Relaxed structures: Pnnm RuAs2(010) on I-42d AgInS2(103)

4 cells of RuAs2(010) on 1 of AgInS2(103), with [001] along [010]; the film is strained by −1.8% and −3.7% in the plane and +1.2% along its normal. The learned potential PET-MAD placed the film on the substrate, for up to three pairs of terminations. DFT then relaxed up to 6 Å on each side of the interface, with the rest of the substrate held and the rest of the film rigid, and the same atoms of each slab alone.

The interface (14 Ag, 64 As, 14 In, 32 Ru and 28 S atoms), relaxed in r2SCAN+rVV10:
152
Lattice="5.8769 0 0 -2.9384 10.4511 0 0 0 60.48" pbc="T T F"
S 4.721 3.719 7.089
S 1.547 10.015 7.585
Ag 3.026 5.101 7.942
Ag 3.476 1.804 8.149
In 0.421 8.437 8.894
In -0.067 4.017 9.214
S 1.297 6.155 9.176
S 1.451 2.081 9.69
Ag 5.552 0.11 9.798
S -1.445 8.672 10.463
Ag 3.158 6.532 10.983
S 4.449 4.409 11.276
In 2.888 2.525 11.654
S 4.377 0.564 12.03
In 0 9.047 12.463
S 1.469 7.104 12.89
Ag 0 5.061 13.252
S 1.529 3.067 13.647
Ag 0 1.074 14.041
S -1.469 9.482 14.404
In 2.938 7.539 14.831
S -1.529 5.546 15.225
In 2.938 3.553 15.62
S 4.408 1.61 16.047
Ag 0 10.018 16.409
S 1.529 8.024 16.804
Ag 0 6.031 17.198
S 1.469 3.987 17.561
In 0 2.045 17.988
S 1.409 0.052 18.382
In 2.938 8.51 18.777
S -1.469 6.567 19.204
Ag 2.938 4.523 19.566
S 4.468 2.53 19.96
Ag 2.938 0.537 20.355
S 1.469 8.944 20.717
In 0 7.002 21.144
S 1.409 5.009 21.539
In 0 3.016 21.934
S 1.469 1.073 22.36
Ag 2.938 9.48 22.723
S -1.409 7.487 23.117
Ag 2.913 5.482 23.565
S 4.46 3.478 23.952
In 2.956 1.552 24.277
S 1.318 9.927 24.58
In 0.024 7.862 25.076
S 1.603 6.088 25.681
S 1.249 1.925 26.048
Ag -0.01 4.206 26.118
Ag -2.595 9.976 26.147
S -1.252 8.149 27.132
S 3.883 4.506 27.716
In 2.583 6.802 27.943
S 4.307 0.104 28.006
In 2.244 1.563 28.239
As 0.935 4.21 29.639
As -1.944 9.526 29.682
As 3.92 4.116 29.861
As 1.017 9.489 29.901
Ru 2.448 7.721 30.556
Ru -0.522 7.757 30.645
Ru -0.487 2.455 30.731
Ru 2.357 2.505 30.689
As 0.954 5.943 31.395
As 3.896 6.004 31.431
As 0.958 0.687 31.514
As 3.859 0.791 31.538
As -0.499 3.333 32.901
As 2.408 3.338 32.925
As -0.519 8.549 32.873
As 2.434 8.551 32.868
Ru 0.963 5.091 33.741
Ru 3.892 5.074 33.722
Ru 0.951 10.287 33.748
Ru -1.989 10.291 33.773
As 2.417 1.579 34.615
As 5.363 1.571 34.604
As -0.515 6.805 34.584
As 2.427 6.821 34.588
As 0.956 4.199 36.024
As 3.894 4.199 36.024
As -1.983 9.425 36.024
As 0.956 9.425 36.024
Ru -0.515 2.457 36.88
Ru 2.424 2.457 36.88
Ru -0.515 7.683 36.88
Ru 2.424 7.683 36.88
As 0.955 0.712 37.731
As 3.893 0.712 37.731
As 0.955 5.938 37.731
As 3.893 5.938 37.731
As -0.512 3.325 39.162
As 2.427 3.325 39.162
As -0.512 8.551 39.162
As 2.427 8.551 39.162
Ru 0.959 5.069 40.013
Ru 3.897 5.069 40.013
Ru -1.979 10.294 40.013
Ru 0.959 10.294 40.013
As 2.427 1.586 40.869
As 5.366 1.586 40.869
As -0.511 6.811 40.869
As 2.427 6.811 40.869
As 0.956 4.199 42.293
As 3.894 4.199 42.293
As -1.983 9.425 42.293
As 0.956 9.425 42.293
Ru -0.515 2.457 43.148
Ru 2.424 2.457 43.148
Ru -0.515 7.683 43.148
Ru 2.424 7.683 43.148
As 0.955 0.712 43.999
As 3.893 0.712 43.999
As 0.955 5.938 43.999
As 3.893 5.938 43.999
As -0.512 3.325 45.431
As 2.427 3.325 45.431
As -0.512 8.551 45.431
As 2.427 8.551 45.431
Ru 0.959 5.069 46.281
Ru 3.897 5.069 46.281
Ru -1.979 10.294 46.281
Ru 0.959 10.294 46.281
As 2.427 1.586 47.138
As 5.366 1.586 47.138
As -0.511 6.811 47.138
As 2.427 6.811 47.138
As 0.96 4.192 48.55
As 3.898 4.192 48.55
As -1.978 9.418 48.55
As 0.96 9.418 48.55
Ru -0.51 2.464 49.402
Ru 2.428 2.464 49.402
Ru -0.51 7.689 49.402
Ru 2.428 7.689 49.402
As 0.959 0.722 50.251
As 3.898 0.722 50.251
As 0.959 5.948 50.251
As 3.898 5.948 50.251
As -0.509 3.35 51.691
As 2.429 3.35 51.691
As -0.509 8.575 51.691
As 2.429 8.575 51.691
Ru 0.96 5.131 52.434
Ru 3.899 5.131 52.434
Ru -1.978 10.357 52.434
Ru 0.96 10.357 52.434
As 2.423 1.636 53.455
As 5.362 1.636 53.455
As -0.515 6.861 53.455
As 2.423 6.861 53.455

The strained slab of Pnnm RuAs2(010) alone (64 As and 32 Ru atoms), relaxed in r2SCAN+rVV10:
96
Lattice="5.8769 0 0 -2.9384 10.4511 0 0 0 38.4" pbc="T T F"
As 0.915 4.162 7.28
As 3.853 4.162 7.28
As -2.024 9.387 7.28
As 0.914 9.387 7.28
Ru -0.555 2.448 8.341
Ru 2.383 2.448 8.341
Ru -0.555 7.674 8.341
Ru 2.383 7.674 8.341
As 0.914 0.643 9.056
As 3.853 0.643 9.056
As 0.914 5.868 9.056
As 3.852 5.868 9.056
As -0.556 3.252 10.51
As 2.383 3.252 10.51
As -0.556 8.477 10.51
As 2.383 8.477 10.51
Ru 0.914 4.989 11.364
Ru 3.852 4.989 11.364
Ru -2.025 10.214 11.364
Ru 0.913 10.214 11.364
As 2.383 1.493 12.217
As 5.321 1.493 12.217
As -0.555 6.718 12.217
As 2.383 6.718 12.217
As 0.915 4.124 13.642
As 3.854 4.124 13.642
As -2.023 9.35 13.642
As 0.915 9.35 13.642
Ru -0.555 2.383 14.498
Ru 2.384 2.383 14.498
Ru -0.555 7.608 14.498
Ru 2.383 7.608 14.498
As 0.915 0.638 15.349
As 3.853 0.638 15.349
As 0.915 5.863 15.349
As 3.853 5.863 15.349
As -0.552 3.251 16.78
As 2.386 3.251 16.78
As -0.552 8.476 16.78
As 2.386 8.476 16.78
Ru 0.919 4.994 17.631
Ru 3.857 4.994 17.631
Ru -2.02 10.22 17.631
Ru 0.919 10.22 17.631
As 2.387 1.511 18.488
As 5.325 1.511 18.488
As -0.552 6.737 18.488
As 2.387 6.737 18.488
As 0.915 4.124 19.911
As 3.854 4.124 19.911
As -2.023 9.35 19.911
As 0.915 9.35 19.911
Ru -0.555 2.383 20.767
Ru 2.384 2.383 20.767
Ru -0.555 7.608 20.767
Ru 2.383 7.608 20.767
As 0.915 0.638 21.617
As 3.853 0.638 21.617
As 0.915 5.863 21.617
As 3.853 5.863 21.617
As -0.552 3.251 23.049
As 2.386 3.251 23.049
As -0.552 8.476 23.049
As 2.386 8.476 23.049
Ru 0.919 4.994 23.899
Ru 3.857 4.994 23.899
Ru -2.02 10.22 23.899
Ru 0.919 10.22 23.899
As 2.387 1.511 24.756
As 5.325 1.511 24.756
As -0.552 6.737 24.756
As 2.387 6.737 24.756
As 0.92 4.118 26.168
As 3.858 4.118 26.168
As -2.019 9.343 26.168
As 0.92 9.343 26.168
Ru -0.551 2.389 27.02
Ru 2.388 2.389 27.02
Ru -0.551 7.615 27.02
Ru 2.388 7.615 27.02
As 0.919 0.648 27.869
As 3.857 0.648 27.869
As 0.919 5.873 27.869
As 3.857 5.873 27.869
As -0.549 3.275 29.309
As 2.389 3.275 29.309
As -0.55 8.501 29.309
As 2.389 8.501 29.309
Ru 0.92 5.057 30.052
Ru 3.858 5.057 30.052
Ru -2.018 10.282 30.052
Ru 0.92 10.282 30.052
As 2.383 1.561 31.073
As 5.322 1.561 31.073
As -0.555 6.787 31.073
As 2.383 6.787 31.073

The interface (14 Ag, 64 As, 14 In, 32 Ru and 28 S atoms), relaxed in r2SCAN+rVV10:
152
Lattice="5.8769 0 0 -2.9384 10.4511 0 0 0 60.48" pbc="T T F"
S 1.687 5.009 6.805
S 1.336 1.138 7.859
In 0.487 3.474 8.046
Ag 2.468 5.723 8.981
S -1.583 7.694 8.964
In -2.632 9.854 9.166
S 4.49 3.738 9.622
Ag 2.836 1.82 9.802
S 1.237 10.121 10.499
In -0.026 7.966 10.835
S 1.448 6.047 11.265
In -0.034 4.077 11.646
S 1.491 2.157 12.027
Ag 0.004 0.099 12.354
S -1.409 8.562 12.828
Ag 2.938 6.568 13.223
S 4.408 4.524 13.585
In 2.938 2.582 14.012
S 4.347 0.589 14.407
In 0 9.047 14.801
S 1.469 7.104 15.228
Ag 0 5.061 15.59
S 1.529 3.067 15.985
Ag 0 1.074 16.38
S -1.469 9.482 16.742
In 2.938 7.539 17.169
S -1.529 5.546 17.564
In 2.938 3.553 17.958
S 4.408 1.61 18.385
Ag 0 10.018 18.747
S 1.529 8.024 19.142
Ag 0 6.031 19.537
S 1.469 3.987 19.899
In 0 2.045 20.326
S 1.409 0.052 20.72
In 2.938 8.51 21.115
S -1.469 6.567 21.542
Ag 2.938 4.523 21.904
S 4.468 2.53 22.299
Ag 2.938 0.537 22.693
S 1.469 8.944 23.056
In 0 7.002 23.483
S 1.471 5.065 23.934
In 0.002 3.093 24.223
S 1.507 1.227 24.681
Ag -2.457 9.395 24.801
S -1.361 7.314 25.582
S 4.335 3.571 26.109
Ag 2.643 5.528 26.167
S 1.27 9.948 26.192
In 2.958 1.612 26.688
In 0.222 8.071 27.398
Ag 0.047 4.385 27.724
Ag 2.929 9.962 27.907
S 1.577 6.171 28.335
S 1.922 0.729 28.686
As 3.102 3.314 29.949
As 0.072 3.259 30.026
As 3.031 8.496 30.03
As 0.077 8.468 30.067
Ru 1.614 1.597 30.919
Ru 1.574 6.752 30.897
Ru 4.52 1.525 30.995
Ru -1.379 6.755 30.989
As 0.103 4.984 31.732
As 3.042 4.962 31.724
As -2.802 10.232 31.728
As 0.096 10.255 31.744
As 1.584 7.59 33.129
As 1.578 2.381 33.158
As 4.521 2.37 33.17
As -1.364 7.58 33.169
Ru 0.113 4.115 34.021
Ru 3.045 4.108 34.02
Ru 0.111 9.323 33.998
Ru 3.053 9.334 34.006
As 1.582 0.626 34.856
As 4.519 0.607 34.865
As -1.36 5.835 34.87
As 1.583 5.856 34.855
As 0.113 3.239 36.289
As 3.052 3.239 36.289
As 0.113 8.464 36.289
As 3.052 8.464 36.289
Ru 1.581 1.497 37.145
Ru 4.52 1.497 37.145
Ru -1.357 6.722 37.145
Ru 1.581 6.722 37.145
As 0.112 4.977 37.996
As 3.051 4.977 37.996
As -2.826 10.203 37.996
As 0.112 10.203 37.996
As 1.584 2.365 39.427
As 4.523 2.365 39.427
As -1.354 7.59 39.427
As 1.584 7.59 39.427
Ru 0.117 4.109 40.278
Ru 3.055 4.109 40.278
Ru 0.117 9.334 40.278
Ru 3.055 9.334 40.278
As 1.585 0.625 41.135
As 4.523 0.625 41.135
As -1.354 5.851 41.135
As 1.585 5.851 41.135
As 0.113 3.239 42.558
As 3.052 3.239 42.558
As 0.113 8.464 42.558
As 3.052 8.464 42.558
Ru 1.581 1.497 43.414
Ru 4.52 1.497 43.414
Ru -1.357 6.722 43.414
Ru 1.581 6.722 43.414
As 0.112 4.977 44.264
As 3.051 4.977 44.264
As -2.826 10.203 44.264
As 0.112 10.203 44.264
As 1.584 2.365 45.696
As 4.523 2.365 45.696
As -1.354 7.59 45.696
As 1.584 7.59 45.696
Ru 0.117 4.109 46.546
Ru 3.055 4.109 46.546
Ru 0.117 9.334 46.546
Ru 3.055 9.334 46.546
As 1.585 0.625 47.403
As 4.523 0.625 47.403
As -1.354 5.851 47.403
As 1.585 5.851 47.403
As 0.118 3.232 48.816
As 3.056 3.232 48.816
As 0.118 8.457 48.816
As 3.056 8.457 48.816
Ru 1.585 1.503 49.667
Ru 4.524 1.503 49.667
Ru -1.353 6.729 49.667
Ru 1.585 6.729 49.667
As 0.117 4.987 50.517
As 3.055 4.987 50.517
As -2.822 10.213 50.517
As 0.117 10.213 50.517
As 1.587 2.389 51.956
As 4.525 2.389 51.956
As -1.352 7.615 51.956
As 1.587 7.615 51.956
Ru 0.118 4.171 52.699
Ru 3.056 4.171 52.699
Ru 0.118 9.396 52.699
Ru 3.056 9.396 52.699
As 1.581 0.675 53.72
As 4.519 0.675 53.72
As -1.358 5.901 53.72
As 1.581 5.901 53.72
